Relaxed structures: Fd-3m LaPt2(110) on Fm-3m Au(111)

3 cells of LaPt2(110) on 17 of Au(111), with [001] along [2-31]; the film is strained by −0.1% and −3.5% in the plane and +2.2% along its normal. The learned potential PET-MAD placed the film on the substrate, for up to three pairs of terminations. DFT then relaxed up to 6 Å on each side of the interface, with the rest of the substrate held and the rest of the film rigid, and the same atoms of each slab alone.

The interface (85 Au, 30 La and 60 Pt atoms), relaxed in r2SCAN+rVV10:
175
Lattice="-1.4537 7.5535 0 -15.9904 -2.5178 0 0 0 38.4" pbc="T T F"
Au -15.989 -0.842 6.965
Au -13.082 -0.842 6.965
Au -10.174 -0.842 6.965
Au -7.267 -0.842 6.965
Au -14.535 1.676 6.965
Au -11.628 1.676 6.965
Au -8.721 1.676 6.965
Au -5.813 1.676 6.965
Au -2.906 1.676 6.965
Au -15.989 4.194 6.965
Au -13.082 4.194 6.965
Au -10.174 4.194 6.965
Au -7.267 4.194 6.965
Au -4.359 4.194 6.965
Au -1.452 4.194 6.965
Au -5.813 6.712 6.965
Au -2.906 6.712 6.965
Au -14.537 -0.004 9.393
Au -11.629 -0.004 9.393
Au -8.722 -0.004 9.393
Au -5.814 -0.004 9.393
Au -2.907 -0.004 9.393
Au -15.99 2.514 9.393
Au -13.083 2.514 9.393
Au -10.176 2.514 9.393
Au -7.268 2.514 9.393
Au -4.361 2.514 9.393
Au -1.454 2.514 9.393
Au -14.537 5.032 9.393
Au -11.629 5.032 9.393
Au -8.722 5.032 9.393
Au -5.814 5.032 9.393
Au -2.907 5.032 9.393
Au -1.453 7.55 9.393
Au -14.537 -1.679 11.764
Au -11.629 -1.679 11.764
Au -15.99 0.839 11.764
Au -13.083 0.839 11.764
Au -10.176 0.839 11.764
Au -7.268 0.839 11.764
Au -4.361 0.839 11.764
Au -1.454 0.839 11.764
Au -14.537 3.357 11.764
Au -11.629 3.357 11.764
Au -8.722 3.357 11.764
Au -5.815 3.357 11.764
Au -2.907 3.357 11.764
Au -10.176 5.875 11.764
Au -7.268 5.875 11.764
Au -4.361 5.875 11.764
Au -1.454 5.875 11.764
Au -10.181 -0.859 14.144
Au -7.293 -0.873 14.14
Au -14.565 1.674 14.124
Au -11.675 1.693 14.055
Au -8.69 1.654 14.111
Au -5.849 1.689 14.117
Au -2.918 1.673 14.09
Au -15.975 4.25 14.093
Au -10.196 4.243 14.136
Au -4.436 4.156 14.113
Au -1.527 4.166 14.104
Au -5.779 6.656 14.072
Au -2.868 6.691 14.087
Au -16.005 -0.792 14.165
Au -13.131 -0.837 14.15
Au -13.077 4.204 14.167
Au -7.347 4.159 14.218
Au -5.671 -0.081 16.308
Au -10.213 2.499 16.289
Au -16.184 2.597 16.331
Au -11.632 0.097 16.374
Au -2.781 0.054 16.392
Au -15.901 -2.446 16.497
Au -4.381 2.403 16.517
Au -3.106 5.034 16.503
Au -8.767 0.025 16.588
Au -13.187 2.472 16.567
Au -5.991 4.915 16.59
Au -14.511 5.028 16.597
Au -1.465 2.666 16.655
Au -11.672 4.991 16.824
Au -8.815 5.088 16.805
Au -14.542 0.009 16.893
Au -7.285 2.407 17.034
Pt -6.816 -0.041 18.649
Pt -1.345 0.769 18.644
Pt -11.939 -1.081 18.701
Pt -15.121 2.214 18.667
Pt -9.898 3.306 18.74
Pt -4.561 4.026 18.689
La -3.849 -0.452 19.191
La -2.097 5.249 19.432
La -14.463 -2.256 19.467
La -12.784 3.565 19.54
La -9.117 -1.395 19.579
La -7.414 4.496 19.65
Pt -16.278 0.244 20.125
Pt -10.949 1.097 20.077
Pt -5.625 1.938 20.075
Pt -2.952 2.366 20.148
Pt -13.597 0.581 20.155
Pt -8.3 1.595 20.178
Pt -6.582 -0.239 21.35
Pt -1.251 0.553 21.335
Pt -11.867 -1.091 21.394
Pt -15.307 2.415 21.357
Pt -10.036 3.25 21.42
Pt -4.666 4.096 21.384
La -4.085 1.063 22.621
La -14.774 -0.596 22.69
La -9.432 0.295 22.705
La -12.486 1.863 22.693
La -7.118 2.71 22.727
La -1.811 3.571 22.686
Pt -17.007 4.008 22.76
Pt -14.34 4.438 22.782
Pt -11.683 4.857 22.823
Pt -9.025 5.287 22.78
Pt -6.359 5.685 22.777
Pt -3.683 6.111 22.787
Pt -11.921 -1.016 24.142
Pt -6.591 -0.177 24.142
Pt -1.261 0.663 24.142
Pt -15.311 2.34 24.143
Pt -9.981 3.179 24.143
Pt -4.651 4.019 24.143
Pt -16.273 0.236 25.551
Pt -13.614 0.665 25.553
Pt -10.943 1.075 25.551
Pt -8.284 1.504 25.553
Pt -5.613 1.915 25.551
Pt -2.954 2.343 25.553
La -12.835 3.68 25.552
La -7.505 4.52 25.552
La -15.844 5.194 25.552
La -2.175 5.359 25.552
La -10.514 6.034 25.552
La -5.184 6.873 25.552
Pt -11.913 -1.042 26.948
Pt -6.582 -0.202 26.948
Pt -1.252 0.637 26.948
Pt -15.316 2.362 26.951
Pt -9.986 3.201 26.951
Pt -4.656 4.04 26.951
La -14.77 -0.588 28.295
La -9.44 0.251 28.295
La -4.11 1.09 28.295
La -12.444 1.914 28.296
La -7.114 2.753 28.296
La -1.784 3.592 28.296
Pt -17.001 4.028 28.432
Pt -14.331 4.431 28.401
Pt -11.671 4.868 28.432
Pt -9.001 5.271 28.401
Pt -6.341 5.707 28.432
Pt -3.671 6.11 28.401
Pt -11.868 -1.317 30.118
Pt -6.538 -0.478 30.118
Pt -1.208 0.361 30.118
Pt -15.373 2.658 30.134
Pt -10.043 3.497 30.134
Pt -4.712 4.337 30.134
Pt -16.269 0.24 30.803
Pt -13.609 0.676 30.756
Pt -10.939 1.079 30.803
Pt -8.279 1.515 30.756
Pt -5.609 1.918 30.803
Pt -2.949 2.354 30.756
La -14.432 -2.131 31.37
La -9.102 -1.292 31.37
La -3.772 -0.453 31.37
La -12.807 3.486 31.357
La -7.477 4.325 31.357
La -2.147 5.165 31.357

The strained slab of Fd-3m LaPt2(110) alone (30 La and 60 Pt atoms), relaxed in r2SCAN+rVV10:
90
Lattice="-1.4537 7.5535 0 -15.9904 -2.5178 0 0 0 26.88" pbc="T T F"
La -14.593 -1.875 6.809
La -9.262 -1.037 6.806
La -3.933 -0.197 6.807
Pt -12.019 -1.006 7.33
Pt -6.689 -0.167 7.33
Pt -1.359 0.673 7.33
Pt -15.539 2.861 7.505
Pt -10.208 3.7 7.505
Pt -4.878 4.539 7.505
La -12.965 3.864 8.43
La -7.635 4.703 8.43
La -2.305 5.543 8.43
Pt -16.359 0.331 8.608
Pt -13.696 0.725 8.649
Pt -11.029 1.17 8.608
Pt -8.366 1.565 8.649
Pt -5.699 2.009 8.608
Pt -3.036 2.404 8.649
Pt -11.95 -0.991 10.018
Pt -6.619 -0.152 10.018
Pt -1.288 0.688 10.018
Pt -15.367 2.306 10.093
Pt -10.036 3.145 10.093
Pt -4.706 3.985 10.093
La -14.763 -0.721 11.06
La -9.432 0.117 11.058
La -4.102 0.956 11.059
La -12.496 1.793 11.367
La -7.167 2.632 11.367
La -1.837 3.471 11.367
Pt -17.055 3.96 11.45
Pt -14.372 4.408 11.418
Pt -11.725 4.799 11.45
Pt -9.042 5.248 11.417
Pt -6.395 5.638 11.45
Pt -3.711 6.087 11.417
Pt -11.948 -1.038 12.782
Pt -6.618 -0.198 12.782
Pt -1.288 0.641 12.782
Pt -15.338 2.318 12.783
Pt -10.008 3.158 12.783
Pt -4.678 3.997 12.783
Pt -16.3 0.214 14.191
Pt -13.642 0.643 14.193
Pt -10.97 1.053 14.191
Pt -8.312 1.482 14.193
Pt -5.64 1.893 14.191
Pt -2.981 2.321 14.193
La -12.862 3.658 14.192
La -7.532 4.498 14.192
La -15.871 5.173 14.192
La -2.202 5.337 14.192
La -10.541 6.012 14.192
La -5.211 6.851 14.192
Pt -11.94 -1.063 15.588
Pt -6.61 -0.224 15.588
Pt -1.28 0.615 15.588
Pt -15.344 2.34 15.591
Pt -10.013 3.179 15.591
Pt -4.683 4.018 15.591
La -14.798 -0.61 16.935
La -9.467 0.229 16.935
La -4.137 1.069 16.935
La -12.471 1.892 16.936
La -7.141 2.731 16.936
La -1.811 3.57 16.936
Pt -14.359 4.409 17.041
Pt -9.028 5.249 17.041
Pt -3.698 6.088 17.041
Pt -17.029 4.006 17.073
Pt -11.698 4.846 17.073
Pt -6.368 5.685 17.073
Pt -11.895 -1.339 18.758
Pt -6.565 -0.5 18.758
Pt -1.235 0.339 18.758
Pt -15.4 2.636 18.774
Pt -10.07 3.475 18.774
Pt -4.74 4.315 18.774
Pt -16.297 0.218 19.443
Pt -13.636 0.654 19.397
Pt -10.966 1.057 19.443
Pt -8.306 1.493 19.397
Pt -5.636 1.896 19.443
Pt -2.976 2.332 19.397
La -14.459 -2.153 20.01
La -9.129 -1.314 20.01
La -3.799 -0.475 20.01
La -12.835 3.464 19.997
La -7.505 4.304 19.997
La -2.174 5.143 19.997

The interface (85 Au, 30 La and 60 Pt atoms), relaxed in r2SCAN+rVV10:
175
Lattice="-1.4537 7.5535 0 -15.9904 -2.5178 0 0 0 38.4" pbc="T T F"
Au -15.989 -0.842 6.914
Au -13.082 -0.842 6.914
Au -10.174 -0.842 6.914
Au -7.267 -0.842 6.914
Au -14.535 1.676 6.914
Au -11.628 1.676 6.914
Au -8.721 1.676 6.914
Au -5.813 1.676 6.914
Au -2.906 1.676 6.914
Au -15.989 4.194 6.914
Au -13.082 4.194 6.914
Au -10.174 4.194 6.914
Au -7.267 4.194 6.914
Au -4.359 4.194 6.914
Au -1.452 4.194 6.914
Au -5.813 6.712 6.914
Au -2.906 6.712 6.914
Au -14.537 -0.004 9.341
Au -11.629 -0.004 9.341
Au -8.722 -0.004 9.341
Au -5.814 -0.004 9.341
Au -2.907 -0.004 9.341
Au -15.99 2.514 9.341
Au -13.083 2.514 9.341
Au -10.176 2.514 9.341
Au -7.268 2.514 9.341
Au -4.361 2.514 9.341
Au -1.454 2.514 9.341
Au -14.537 5.032 9.341
Au -11.629 5.032 9.341
Au -8.722 5.032 9.341
Au -5.814 5.032 9.341
Au -2.907 5.032 9.341
Au -1.453 7.55 9.341
Au -14.537 -1.679 11.713
Au -11.629 -1.679 11.713
Au -15.99 0.839 11.713
Au -13.083 0.839 11.713
Au -10.176 0.839 11.713
Au -7.268 0.839 11.713
Au -4.361 0.839 11.713
Au -1.454 0.839 11.713
Au -14.537 3.357 11.713
Au -11.629 3.357 11.713
Au -8.722 3.357 11.713
Au -5.815 3.357 11.713
Au -2.907 3.357 11.713
Au -10.176 5.875 11.713
Au -7.268 5.875 11.713
Au -4.361 5.875 11.713
Au -1.454 5.875 11.713
Au -10.181 -0.871 13.926
Au -7.279 -0.964 13.986
Au -13.14 -0.75 13.986
Au -5.833 6.628 14.025
Au -16.078 -0.776 14.112
Au -5.83 1.647 14.059
Au -11.689 1.688 14.083
Au -14.554 1.759 14.106
Au -2.91 1.792 14.073
Au -7.248 4.118 14.064
Au -4.368 4.208 14.095
Au -13.101 4.266 14.065
Au -1.452 4.268 14.101
Au -8.746 1.644 14.215
Au -10.191 4.143 14.208
Au -2.884 6.759 14.159
Au -16.02 4.239 14.264
Au -3.132 0.148 16.221
Au -14.482 -1.345 16.314
Au -11.594 -1.2 16.262
Au -8.844 -0.435 16.262
Au -5.98 -0.1 16.266
Au -5.543 3.114 16.416
Au -2.992 4.947 16.429
Au -15.966 1.177 16.451
Au -10.561 2.218 16.508
Au -13.553 3.168 16.49
Au -8.429 4.228 16.518
Au -16.506 3.815 17.327
Au -2.345 2.369 17.477
Au -13.117 0.663 17.615
Au -7.734 1.613 17.617
Au -11.14 4.837 17.573
Au -5.817 5.65 17.587
La -4.835 1.18 18.847
La -3.25 6.906 18.828
La -10.312 0.246 18.936
La -14.089 5.164 18.853
La -8.647 6.168 18.927
La -15.622 -0.575 19.007
Pt -1.455 4.429 19.038
Pt -12.126 2.764 19.089
Pt -4.117 4.063 19.149
Pt -14.803 2.317 19.175
Pt -9.46 3.209 19.168
Pt -6.788 3.628 19.16
Pt -13.063 0.662 20.496
Pt -7.757 1.508 20.488
Pt -2.407 2.367 20.479
Pt -16.547 4.022 20.456
Pt -11.213 4.882 20.473
Pt -5.854 5.759 20.472
Pt -14.075 -1.433 21.812
Pt -8.742 -0.588 21.827
Pt -6.072 -0.15 21.847
Pt -3.41 0.278 21.818
Pt -0.751 0.676 21.841
La -10.617 2.012 21.835
La -5.299 2.844 21.822
La -13.646 3.545 21.825
La -8.316 4.397 21.836
La -3.005 5.234 21.817
Pt -11.413 -1.006 21.859
La -15.965 1.184 21.864
Pt -13.115 0.649 23.266
Pt -7.779 1.494 23.265
Pt -2.444 2.336 23.267
Pt -16.498 4.062 23.262
Pt -11.164 4.894 23.26
Pt -5.827 5.744 23.259
La -15.576 -0.661 24.627
La -10.245 0.178 24.627
La -4.915 1.017 24.627
Pt -14.8 2.362 24.628
Pt -12.128 2.773 24.626
Pt -9.47 3.202 24.628
Pt -6.798 3.613 24.626
Pt -4.139 4.041 24.628
Pt -1.468 4.452 24.626
La -14.02 5.378 24.627
La -8.69 6.218 24.627
La -3.36 7.057 24.627
Pt -13.104 0.681 26.036
Pt -7.774 1.52 26.036
Pt -2.444 2.36 26.036
Pt -16.498 4.039 26.035
Pt -11.168 4.879 26.035
Pt -5.838 5.718 26.035
Pt -14.07 -1.418 27.397
Pt -11.408 -0.996 27.402
Pt -8.74 -0.579 27.397
Pt -6.078 -0.157 27.402
Pt -3.41 0.261 27.397
Pt -0.748 0.683 27.402
La -15.947 1.101 27.515
La -10.617 1.94 27.515
La -5.287 2.779 27.515
La -13.661 3.613 27.511
La -8.33 4.452 27.511
La -3 5.292 27.511
Pt -13.098 0.638 28.78
Pt -7.768 1.477 28.78
Pt -2.438 2.317 28.78
Pt -16.505 4.075 28.766
Pt -11.175 4.915 28.766
Pt -5.845 5.754 28.766
Pt -14.803 2.366 30.087
Pt -12.136 2.786 30.119
Pt -9.473 3.205 30.087
Pt -6.806 3.625 30.119
Pt -4.143 4.045 30.087
Pt -1.476 4.464 30.119
La -13.983 5.172 30.943
La -8.653 6.012 30.943
La -3.322 6.851 30.943
La -15.633 -0.421 30.979
La -10.303 0.418 30.979
La -4.973 1.257 30.979
Pt -13.062 0.518 31.417
Pt -7.732 1.357 31.417
Pt -2.401 2.197 31.417
Pt -16.55 4.235 31.4
Pt -11.22 5.074 31.4
Pt -5.89 5.914 31.4

The strained slab of Fd-3m LaPt2(110) alone (30 La and 60 Pt atoms), relaxed in r2SCAN+rVV10:
90
Lattice="-1.4537 7.5535 0 -15.9904 -2.5178 0 0 0 25.92" pbc="T T F"
La -15.621 -0.423 6.656
La -10.292 0.413 6.665
La -4.964 1.252 6.664
La -13.996 5.192 6.678
La -8.667 6.028 6.679
La -3.339 6.868 6.671
Pt -12.131 2.78 7.226
Pt -6.801 3.625 7.226
Pt -1.471 4.465 7.223
Pt -14.802 2.383 7.269
Pt -9.47 3.217 7.271
Pt -4.138 4.053 7.269
Pt -13.063 0.391 7.911
Pt -7.726 1.23 7.91
Pt -2.393 2.066 7.905
Pt -16.566 4.364 7.883
Pt -11.233 5.198 7.89
Pt -5.897 6.037 7.892
Pt -14.069 -1.422 9.62
Pt -11.408 -0.983 9.588
Pt -8.739 -0.579 9.619
Pt -6.078 -0.147 9.588
Pt -3.41 0.263 9.62
Pt -0.748 0.692 9.59
La -15.961 1.112 9.736
La -10.632 1.955 9.74
La -5.298 2.793 9.739
La -13.637 3.616 9.738
La -8.304 4.453 9.739
La -2.975 5.298 9.736
Pt -13.104 0.659 11.074
Pt -7.773 1.499 11.075
Pt -2.442 2.338 11.077
Pt -16.504 4.064 11.073
Pt -11.175 4.906 11.073
Pt -5.843 5.745 11.073
La -15.58 -0.657 12.474
La -10.25 0.182 12.474
La -4.92 1.022 12.474
Pt -14.804 2.367 12.475
Pt -12.133 2.778 12.473
Pt -9.474 3.206 12.475
Pt -6.803 3.617 12.473
Pt -4.144 4.045 12.475
Pt -1.472 4.456 12.473
La -14.025 5.382 12.474
La -8.695 6.222 12.474
La -3.365 7.061 12.474
Pt -13.109 0.685 13.883
Pt -7.779 1.524 13.883
Pt -2.449 2.364 13.883
Pt -16.503 4.043 13.882
Pt -11.172 4.883 13.882
Pt -5.842 5.722 13.882
Pt -14.074 -1.414 15.244
Pt -11.413 -0.992 15.249
Pt -8.744 -0.575 15.244
Pt -6.083 -0.152 15.249
Pt -3.414 0.265 15.244
Pt -0.753 0.687 15.249
La -15.951 1.105 15.362
La -10.621 1.944 15.362
La -5.291 2.784 15.362
La -13.665 3.617 15.358
La -8.335 4.456 15.358
La -3.005 5.296 15.358
Pt -13.103 0.642 16.627
Pt -7.773 1.482 16.627
Pt -2.443 2.321 16.627
Pt -16.509 4.08 16.613
Pt -11.179 4.919 16.613
Pt -5.849 5.758 16.613
Pt -14.808 2.37 17.934
Pt -9.477 3.209 17.934
Pt -4.147 4.049 17.934
Pt -12.141 2.79 17.966
Pt -6.81 3.629 17.966
Pt -1.48 4.468 17.966
La -15.637 -0.417 18.826
La -10.307 0.422 18.826
La -4.977 1.261 18.826
La -13.987 5.177 18.79
La -8.657 6.016 18.79
La -3.327 6.855 18.79
Pt -16.555 4.239 19.247
Pt -11.224 5.078 19.247
Pt -5.894 5.918 19.247
Pt -13.066 0.522 19.264
Pt -7.736 1.361 19.264
Pt -2.406 2.201 19.264

The interface (85 Au, 30 La and 60 Pt atoms), relaxed in r2SCAN+rVV10:
175
Lattice="-1.4537 7.5535 0 -15.9904 -2.5178 0 0 0 38.4" pbc="T T F"
Au -15.989 -0.842 6.713
Au -13.082 -0.842 6.713
Au -10.174 -0.842 6.713
Au -7.267 -0.842 6.713
Au -14.535 1.676 6.713
Au -11.628 1.676 6.713
Au -8.721 1.676 6.713
Au -5.813 1.676 6.713
Au -2.906 1.676 6.713
Au -15.989 4.194 6.713
Au -13.082 4.194 6.713
Au -10.174 4.194 6.713
Au -7.267 4.194 6.713
Au -4.359 4.194 6.713
Au -1.452 4.194 6.713
Au -5.813 6.712 6.713
Au -2.906 6.712 6.713
Au -14.537 -0.004 9.141
Au -11.629 -0.004 9.141
Au -8.722 -0.004 9.141
Au -5.814 -0.004 9.141
Au -2.907 -0.004 9.141
Au -15.99 2.514 9.141
Au -13.083 2.514 9.141
Au -10.176 2.514 9.141
Au -7.268 2.514 9.141
Au -4.361 2.514 9.141
Au -1.454 2.514 9.141
Au -14.537 5.032 9.141
Au -11.629 5.032 9.141
Au -8.722 5.032 9.141
Au -5.814 5.032 9.141
Au -2.907 5.032 9.141
Au -1.453 7.55 9.141
Au -14.537 -1.679 11.512
Au -11.629 -1.679 11.512
Au -15.99 0.839 11.512
Au -13.083 0.839 11.512
Au -10.176 0.839 11.512
Au -7.268 0.839 11.512
Au -4.361 0.839 11.512
Au -1.454 0.839 11.512
Au -14.537 3.357 11.512
Au -11.629 3.357 11.512
Au -8.722 3.357 11.512
Au -5.815 3.357 11.512
Au -2.907 3.357 11.512
Au -10.176 5.875 11.512
Au -7.268 5.875 11.512
Au -4.361 5.875 11.512
Au -1.454 5.875 11.512
Au -10.208 -0.907 13.785
Au -7.268 -0.913 13.815
Au -11.568 1.705 13.752
Au -5.83 6.613 13.806
Au -2.889 6.745 13.843
Au -16.006 -0.833 13.942
Au -13.164 -0.846 13.852
Au -14.592 1.743 13.853
Au -8.681 1.718 13.873
Au -5.768 1.651 13.878
Au -2.88 1.674 13.891
Au -4.385 4.172 13.926
Au -1.447 4.235 13.852
Au -13.128 4.265 13.857
Au -16.029 4.199 13.985
Au -10.19 4.193 14.003
Au -7.258 4.167 14.05
Au -8.852 -0.154 16
Au -11.613 0.063 16.018
Au -12.9 2.603 16.018
Au -3.083 -0.282 16.123
Au -5.796 -0.213 16.13
Au -14.491 0.249 16.22
Au -2.857 5.156 16.187
Au -7.126 2.405 16.311
Au -4.131 2.51 16.302
Au -1.261 2.871 16.287
Au -14.624 4.737 16.404
Au -16.008 -2.368 16.457
Au -10.064 2.518 16.472
Au -8.672 4.967 16.527
Au -11.622 4.982 16.83
Au -5.723 4.478 17.626
Au -16.318 2.708 17.662
Pt -12.919 -0.692 18.2
Pt -7.484 0.272 18.193
Pt -2.203 1.12 18.172
La -10.367 0.416 18.937
La -13.333 2.372 18.877
La -5.058 1.371 19.026
La -2.844 3.955 19.002
La -15.686 -0.271 19.098
La -8.261 3.102 19.085
Pt -10.035 5.521 19.249
Pt -4.695 6.395 19.325
Pt -15.318 4.627 19.394
Pt -7.357 5.943 19.421
Pt -2.009 6.85 19.413
Pt -12.665 5.15 19.501
Pt -16.319 2.462 20.609
Pt -10.957 3.331 20.615
Pt -5.636 4.173 20.606
Pt -7.647 -0.005 20.838
Pt -2.305 0.864 20.838
Pt -13.013 -0.838 20.865
La -4.791 -0.435 22.046
La -3.218 5.545 22.039
La -15.464 -2.131 22.077
La -10.131 -1.26 22.069
Pt -14.66 0.888 22.128
Pt -11.988 1.311 22.064
Pt -9.327 1.733 22.105
Pt -6.666 2.152 22.074
Pt -4 2.565 22.108
Pt -1.339 2.995 22.114
La -13.872 3.837 22.052
La -8.546 4.724 22.069
Pt -16.367 2.607 23.453
Pt -11.033 3.427 23.473
Pt -5.71 4.271 23.453
Pt -12.967 -0.735 23.572
Pt -7.637 0.096 23.559
Pt -2.316 0.927 23.56
La -15.816 -0.272 24.893
La -10.486 0.567 24.893
La -5.156 1.407 24.893
La -13.495 2.081 24.892
La -8.165 2.921 24.892
La -2.835 3.76 24.892
Pt -15.378 4.677 24.891
Pt -12.719 5.105 24.894
Pt -10.048 5.516 24.891
Pt -7.389 5.944 24.894
Pt -4.718 6.355 24.891
Pt -2.059 6.784 24.894
Pt -12.964 -0.772 26.3
Pt -7.634 0.068 26.3
Pt -2.304 0.907 26.3
Pt -16.354 2.584 26.302
Pt -11.024 3.424 26.302
Pt -5.694 4.263 26.302
La -15.445 -2.133 27.656
La -10.115 -1.294 27.656
La -4.785 -0.454 27.656
Pt -14.69 0.876 27.726
Pt -12.019 1.345 27.728
Pt -9.36 1.716 27.726
Pt -6.689 2.185 27.728
Pt -4.03 2.555 27.726
Pt -1.359 3.024 27.728
La -13.883 3.768 27.758
La -8.553 4.608 27.758
La -3.222 5.447 27.758
Pt -12.972 -0.791 29.005
Pt -7.642 0.048 29.005
Pt -2.312 0.887 29.005
Pt -16.285 2.256 29.495
Pt -10.955 3.096 29.495
Pt -5.625 3.935 29.495
Pt -12.676 5.075 30.227
Pt -7.346 5.914 30.227
Pt -2.016 6.754 30.227
Pt -15.369 4.621 30.32
Pt -10.039 5.46 30.32
Pt -4.709 6.3 30.32
La -15.811 -0.422 30.749
La -10.481 0.417 30.749
La -5.15 1.256 30.749
La -13.556 2.416 31.05
La -8.226 3.255 31.05
La -2.896 4.094 31.05
Pt -13.082 -0.4 31.619
Pt -7.752 0.439 31.619
Pt -2.422 1.278 31.619

The strained slab of Fd-3m LaPt2(110) alone (30 La and 60 Pt atoms), relaxed in r2SCAN+rVV10:
90
Lattice="-1.4537 7.5535 0 -15.9904 -2.5178 0 0 0 26.88" pbc="T T F"
Pt -13.05 -0.419 6.741
Pt -7.716 0.41 6.743
Pt -2.384 1.259 6.741
La -13.51 2.336 7.289
La -8.175 3.157 7.327
La -2.846 4.013 7.293
La -15.776 -0.473 7.711
La -10.45 0.361 7.704
La -5.111 1.199 7.703
Pt -15.373 4.598 7.988
Pt -10.043 5.434 7.994
Pt -4.712 6.276 7.988
Pt -12.686 5.004 8.086
Pt -7.354 5.84 8.09
Pt -2.024 6.683 8.086
Pt -16.245 2.233 8.844
Pt -10.923 3.069 8.841
Pt -5.577 3.909 8.839
Pt -12.959 -0.881 9.377
Pt -7.628 -0.042 9.378
Pt -2.299 0.798 9.378
Pt -14.674 0.814 10.616
Pt -11.995 1.286 10.589
Pt -9.344 1.657 10.611
Pt -6.667 2.131 10.582
Pt -4.014 2.492 10.617
Pt -1.335 2.966 10.586
La -13.867 3.733 10.575
La -8.539 4.579 10.584
La -3.207 5.412 10.575
La -15.433 -2.197 10.689
La -10.104 -1.355 10.688
La -4.772 -0.517 10.688
Pt -16.362 2.572 11.979
Pt -11.032 3.412 11.979
Pt -5.702 4.251 11.979
Pt -12.955 -0.761 12.091
Pt -7.625 0.082 12.09
Pt -2.294 0.918 12.091
La -15.811 -0.295 13.425
La -10.481 0.544 13.425
La -5.151 1.384 13.425
La -13.49 2.058 13.425
La -8.16 2.898 13.425
La -2.83 3.737 13.425
Pt -15.373 4.654 13.424
Pt -12.714 5.082 13.426
Pt -10.043 5.493 13.424
Pt -7.384 5.921 13.426
Pt -4.713 6.332 13.424
Pt -2.054 6.761 13.426
Pt -12.959 -0.795 14.833
Pt -7.629 0.045 14.833
Pt -2.299 0.884 14.833
Pt -16.349 2.561 14.834
Pt -11.019 3.401 14.834
Pt -5.689 4.24 14.834
La -15.44 -2.156 16.188
La -10.11 -1.317 16.188
La -4.78 -0.477 16.188
Pt -14.685 0.853 16.259
Pt -12.014 1.323 16.261
Pt -9.355 1.693 16.259
Pt -6.684 2.162 16.261
Pt -4.025 2.532 16.259
Pt -1.354 3.001 16.261
La -13.878 3.745 16.29
La -8.548 4.585 16.29
La -3.217 5.424 16.29
Pt -12.967 -0.814 17.538
Pt -7.637 0.025 17.538
Pt -2.307 0.864 17.538
Pt -16.28 2.233 18.028
Pt -10.95 3.073 18.028
Pt -5.62 3.912 18.028
Pt -12.671 5.052 18.759
Pt -7.341 5.891 18.759
Pt -2.011 6.731 18.759
Pt -15.364 4.598 18.853
Pt -10.034 5.437 18.853
Pt -4.704 6.277 18.853
La -15.806 -0.445 19.282
La -10.476 0.394 19.282
La -5.145 1.233 19.282
La -13.551 2.393 19.583
La -8.221 3.232 19.583
La -2.891 4.071 19.583
Pt -13.077 -0.423 20.151
Pt -7.747 0.416 20.151
Pt -2.417 1.255 20.151
